Relaxed structures: Fm-3m PbS(100) on Pnma SrH2(011)

6 cells of PbS(100) on 2 of SrH2(011), with [011] along [01-1]; the film is strained by +0.2% and −2.1% in the plane and +0.5% along its normal. The learned potential PET-MAD placed the film on the substrate, for up to three pairs of terminations. DFT then relaxed up to 6 Å on each side of the interface, with the rest of the substrate held and the rest of the film rigid, and the same atoms of each slab alone.

The interface (96 H, 48 Pb, 48 S and 48 Sr atoms), relaxed in r2SCAN+rVV10:
240
Lattice="0 8.2324 0 -12.638 0 0 0 0 56" pbc="T T F"
H -6.802 2.385 6.829
H -0.483 2.385 6.829
H -9 6.491 6.836
H -2.681 6.491 6.836
H -10.445 0.653 7.343
H -4.126 0.653 7.343
H -11.668 4.77 7.34
H -5.349 4.77 7.34
Sr -8.038 0.452 7.558
Sr -1.719 0.452 7.558
Sr -7.755 4.569 7.558
Sr -1.436 4.569 7.558
Sr -11.156 2.668 8.413
Sr -4.837 2.668 8.413
Sr -10.958 6.785 8.414
Sr -4.639 6.785 8.414
H -8.758 2.554 8.538
H -2.439 2.554 8.538
H -7.037 6.673 8.536
H -0.718 6.673 8.536
H -12.601 0.945 9.501
H -6.282 0.945 9.501
H -9.515 5.06 9.494
H -3.196 5.06 9.494
H -9.26 0.003 9.926
H -2.941 0.003 9.926
H -6.54 4.12 9.919
H -0.221 4.12 9.919
H -10.448 2.518 10.758
H -4.129 2.518 10.758
H -11.668 6.633 10.758
H -5.349 6.633 10.758
Sr -8.02 2.261 10.883
Sr -1.701 2.261 10.883
Sr -7.778 6.378 10.883
Sr -1.459 6.378 10.883
Sr -11.125 0.488 11.838
Sr -4.806 0.488 11.838
Sr -10.992 4.605 11.838
Sr -4.673 4.605 11.838
H -7.24 0.221 11.979
H -0.921 0.221 11.979
H -8.558 4.337 11.979
H -2.239 4.337 11.979
H -12.469 2.73 12.824
H -6.15 2.73 12.824
H -9.647 6.846 12.824
H -3.328 6.846 12.824
H -9.31 1.803 13.312
H -2.991 1.803 13.312
H -6.488 5.919 13.312
H -0.169 5.919 13.312
H -11.717 0.196 14.157
H -5.398 0.196 14.157
H -10.399 4.312 14.157
H -4.08 4.312 14.157
Sr -7.965 4.045 14.297
Sr -1.646 4.045 14.297
Sr -7.832 8.161 14.297
Sr -1.513 8.161 14.297
Sr -11.125 2.272 15.23
Sr -4.806 2.272 15.23
Sr -10.992 6.388 15.23
Sr -4.673 6.388 15.23
H -7.24 2.004 15.37
H -0.921 2.004 15.37
H -8.558 6.12 15.37
H -2.239 6.12 15.37
H -9.647 0.397 16.215
H -3.328 0.397 16.215
H -12.469 4.513 16.215
H -6.15 4.513 16.215
H -9.31 3.586 16.703
H -2.991 3.586 16.703
H -6.488 7.702 16.703
H -0.169 7.702 16.703
H -11.717 1.979 17.548
H -5.398 1.979 17.548
H -10.399 6.095 17.548
H -4.08 6.095 17.548
Sr -7.832 1.712 17.688
Sr -1.513 1.712 17.688
Sr -7.965 5.828 17.688
Sr -1.646 5.828 17.688
Sr -11.125 4.055 18.621
Sr -4.806 4.055 18.621
Sr -10.992 8.171 18.621
Sr -4.673 8.171 18.621
H -7.24 3.787 18.761
H -0.921 3.787 18.761
H -8.558 7.904 18.761
H -2.239 7.904 18.761
H -9.647 2.18 19.606
H -3.328 2.18 19.606
H -12.469 6.296 19.606
H -6.15 6.296 19.606
H -6.488 1.253 20.094
H -0.169 1.253 20.094
H -9.31 5.369 20.094
H -2.991 5.369 20.094
H -11.716 3.764 20.945
H -5.383 3.752 20.928
H -10.414 7.868 20.928
H -4.081 7.88 20.945
Sr -7.815 3.507 21.036
Sr -7.982 7.624 21.037
Sr -1.51 3.515 21.097
Sr -1.649 7.631 21.097
Sr -10.987 1.721 22.022
Sr -4.63 1.722 22.041
Sr -11.167 5.839 22.041
Sr -4.81 5.837 22.021
H -8.561 1.485 22.067
H -7.236 5.601 22.065
H -2.208 1.478 22.202
H -0.951 5.594 22.203
H -9.635 3.96 23.01
H -3.385 3.984 22.978
H -12.411 8.101 22.979
H -6.162 8.076 23.01
H -6.451 3.084 23.369
H -9.346 7.201 23.369
H -0.106 3.053 23.494
H -3.053 7.169 23.493
Sr -7.906 1.248 24.316
Sr -7.891 5.364 24.312
H -10.265 1.455 24.391
H -5.532 5.571 24.391
Sr -1.562 1.191 24.545
H -4.034 1.383 24.462
Sr -1.597 5.306 24.545
H -11.762 5.5 24.464
Sr -4.737 3.524 25.395
Sr -11.062 7.642 25.395
H -2.392 3.224 25.478
Sr -10.789 3.551 25.459
H -0.768 7.341 25.477
Sr -5.006 7.668 25.458
H -8.36 3.283 25.567
H -7.436 7.396 25.569
H -6.218 1.627 25.995
H -9.577 5.745 25.994
H -12.225 1.644 26.119
H -3.571 5.761 26.119
Pb -7.524 1.907 27.89
Pb -8.268 6.025 27.879
S -5.791 4.028 28.184
S -9.995 8.145 28.181
S -1.477 3.974 28.346
S -1.671 8.089 28.348
Pb -12.226 1.794 28.396
Pb -3.626 1.834 28.431
S -10.118 3.921 28.372
Pb -3.563 5.91 28.395
Pb -12.163 5.951 28.433
S -5.67 8.037 28.372
S -7.85 1.921 31.114
S -3.697 1.944 31.129
S -7.935 6.037 31.12
S -12.089 6.06 31.129
Pb -9.942 3.908 31.22
Pb -5.859 4.015 31.177
Pb -5.844 8.023 31.221
Pb -9.926 8.13 31.176
Pb -1.556 3.958 31.271
Pb -1.593 8.074 31.271
S -12.113 1.904 31.366
S -3.674 6.02 31.366
Pb -12.105 1.915 34.236
Pb -7.893 1.915 34.236
Pb -3.68 1.915 34.236
S -9.999 3.973 34.236
S -5.786 3.973 34.236
S -1.574 3.973 34.236
Pb -12.105 6.032 34.236
Pb -7.893 6.032 34.236
Pb -3.68 6.032 34.236
S -9.999 8.09 34.236
S -5.786 8.09 34.236
S -1.574 8.09 34.236
S -12.105 1.915 37.223
S -7.893 1.915 37.223
S -3.68 1.915 37.223
Pb -9.999 3.973 37.223
Pb -5.786 3.973 37.223
Pb -1.574 3.973 37.223
S -12.105 6.032 37.223
S -7.893 6.032 37.223
S -3.68 6.032 37.223
Pb -9.999 8.09 37.223
Pb -5.786 8.09 37.223
Pb -1.574 8.09 37.223
Pb -12.105 1.915 40.21
Pb -7.893 1.915 40.21
Pb -3.68 1.915 40.21
S -9.999 3.973 40.21
S -5.786 3.973 40.21
S -1.574 3.973 40.21
Pb -12.105 6.032 40.21
Pb -7.893 6.032 40.21
Pb -3.68 6.032 40.21
S -9.999 8.09 40.21
S -5.786 8.09 40.21
S -1.574 8.09 40.21
S -12.105 1.915 43.197
S -7.893 1.915 43.197
S -3.68 1.915 43.197
Pb -9.999 3.973 43.197
Pb -5.786 3.973 43.197
Pb -1.574 3.973 43.197
S -12.105 6.032 43.197
S -7.893 6.032 43.197
S -3.68 6.032 43.197
Pb -9.999 8.09 43.197
Pb -5.786 8.09 43.197
Pb -1.574 8.09 43.197
Pb -12.101 1.915 46.305
Pb -7.889 1.915 46.305
Pb -3.676 1.915 46.305
Pb -12.101 6.032 46.305
Pb -7.889 6.032 46.305
Pb -3.676 6.032 46.305
S -9.992 3.972 46.356
S -5.779 3.972 46.356
S -1.567 3.972 46.356
S -9.992 8.089 46.356
S -5.779 8.089 46.356
S -1.567 8.089 46.356
S -12.103 1.919 49.088
S -7.891 1.919 49.088
S -3.678 1.919 49.088
Pb -9.999 3.971 49.146
Pb -5.786 3.971 49.146
Pb -1.574 3.971 49.146
S -12.103 6.035 49.088
S -7.891 6.035 49.088
S -3.678 6.035 49.088
Pb -9.999 8.087 49.146
Pb -5.786 8.087 49.146
Pb -1.574 8.087 49.146

The strained slab of Fm-3m PbS(100) alone (48 Pb and 48 S atoms), relaxed in r2SCAN+rVV10:
96
Lattice="0 8.2324 0 -12.638 0 0 0 0 34.56" pbc="T T F"
Pb -12.112 1.883 6.85
Pb -7.9 1.883 6.85
Pb -3.687 1.883 6.85
S -10.003 3.949 6.908
S -5.79 3.949 6.908
S -1.577 3.949 6.908
Pb -12.112 6 6.85
Pb -7.9 6 6.85
Pb -3.687 6 6.85
S -10.003 8.065 6.908
S -5.79 8.065 6.908
S -1.577 8.065 6.908
S -12.104 1.886 9.639
S -7.892 1.886 9.639
S -3.679 1.886 9.639
S -12.104 6.003 9.639
S -7.892 6.003 9.639
S -3.679 6.003 9.639
Pb -10.001 3.945 9.689
Pb -5.788 3.945 9.689
Pb -1.576 3.945 9.689
Pb -10.001 8.062 9.689
Pb -5.788 8.062 9.689
Pb -1.576 8.062 9.689
Pb -12.112 1.887 12.8
Pb -7.899 1.887 12.8
Pb -3.686 1.887 12.8
S -10.005 3.945 12.8
S -5.793 3.945 12.8
S -1.58 3.945 12.8
Pb -12.112 6.003 12.8
Pb -7.899 6.003 12.8
Pb -3.686 6.003 12.8
S -10.005 8.061 12.8
S -5.793 8.061 12.8
S -1.58 8.061 12.8
S -12.112 1.887 15.787
S -7.899 1.887 15.787
S -3.686 1.887 15.787
Pb -10.005 3.945 15.787
Pb -5.793 3.945 15.787
Pb -1.58 3.945 15.787
S -12.112 6.003 15.787
S -7.899 6.003 15.787
S -3.686 6.003 15.787
Pb -10.005 8.061 15.787
Pb -5.793 8.061 15.787
Pb -1.58 8.061 15.787
Pb -12.112 1.887 18.774
Pb -7.899 1.887 18.774
Pb -3.686 1.887 18.774
S -10.005 3.945 18.774
S -5.793 3.945 18.774
S -1.58 3.945 18.774
Pb -12.112 6.003 18.774
Pb -7.899 6.003 18.774
Pb -3.686 6.003 18.774
S -10.005 8.061 18.774
S -5.793 8.061 18.774
S -1.58 8.061 18.774
S -12.112 1.887 21.761
S -7.899 1.887 21.761
S -3.686 1.887 21.761
Pb -10.005 3.945 21.761
Pb -5.793 3.945 21.761
Pb -1.58 3.945 21.761
S -12.112 6.003 21.761
S -7.899 6.003 21.761
S -3.686 6.003 21.761
Pb -10.005 8.061 21.761
Pb -5.793 8.061 21.761
Pb -1.58 8.061 21.761
Pb -12.108 1.887 24.869
Pb -7.895 1.887 24.869
Pb -3.682 1.887 24.869
S -9.998 3.944 24.92
S -5.786 3.944 24.92
S -1.573 3.944 24.92
Pb -12.108 6.003 24.869
Pb -7.895 6.003 24.869
Pb -3.682 6.003 24.869
S -9.998 8.06 24.92
S -5.786 8.06 24.92
S -1.573 8.06 24.92
S -12.109 1.891 27.652
S -7.897 1.891 27.652
S -3.684 1.891 27.652
Pb -10.005 3.942 27.71
Pb -5.793 3.942 27.71
Pb -1.58 3.942 27.71
S -12.109 6.007 27.652
S -7.897 6.007 27.652
S -3.684 6.007 27.652
Pb -10.005 8.059 27.71
Pb -5.793 8.059 27.71
Pb -1.58 8.059 27.71
